Relaxed point defects in Nb2C (P-3m1)

Each is one defect in a periodic cell, named by the atoms that it adds and removes. Nearby atoms may have rearranged, and its site needn't be the most stable one. Unless it was free, the lattice is the bulk crystal's, which may come from another functional.

Lu in place of one Nb atom (C18LuNb35), relaxed in r2SCAN:
54
Lattice="-9.3998 0 0 4.6999 -8.1405 0 0 0 9.9658" pbc="T T T"
Nb -1.559 -6.331 1.234
Nb 1.559 -6.331 1.234
Nb -6.271 -3.611 1.234
Nb -3.129 -3.611 1.234
Nb 0 -3.618 1.247
Nb -7.829 -0.911 1.234
Nb -4.7 -0.904 1.242
Nb -1.57 -0.911 1.234
Lu -4.7 -6.331 1.364
Nb 0 -7.235 3.737
Nb -1.579 -4.53 3.72
Nb 1.579 -4.53 3.72
Nb -6.267 -1.809 3.737
Nb -3.133 -1.809 3.737
Nb 0 -1.794 3.72
Nb -3.105 -7.252 3.783
Nb 3.105 -7.252 3.783
Nb -4.7 -4.49 3.783
C -4.7 -8.138 5.003
C -6.265 -5.428 5.003
C -3.135 -5.428 5.003
C 0 -5.425 4.971
C -4.7 -2.709 4.994
C -1.565 -2.715 4.971
C 1.565 -2.715 4.971
C -6.263 -0.002 4.994
C -3.137 -0.002 4.994
Nb -4.7 -6.331 6.24
Nb -1.562 -6.327 6.236
Nb 1.562 -6.327 6.236
Nb -6.273 -3.616 6.236
Nb -3.127 -3.616 6.236
Nb 0 -3.618 6.2
Nb -7.835 -0.911 6.236
Nb -4.7 -0.904 6.233
Nb -1.565 -0.911 6.236
Nb -3.143 -7.231 8.719
Nb 0 -7.238 8.716
Nb 3.143 -7.231 8.719
Nb -4.7 -4.533 8.719
Nb -1.553 -4.515 8.699
Nb 1.553 -4.515 8.699
Nb -6.265 -1.808 8.716
Nb -3.135 -1.808 8.716
Nb 0 -1.825 8.699
C -3.084 -5.398 9.929
C 3.084 -5.398 9.929
C 0 -0.057 9.929
C 0 -5.426 9.957
C -4.7 -2.712 9.963
C -1.566 -2.714 9.957
C 1.566 -2.714 9.957
C -6.265 -0.001 9.963
C -3.134 -0.001 9.963
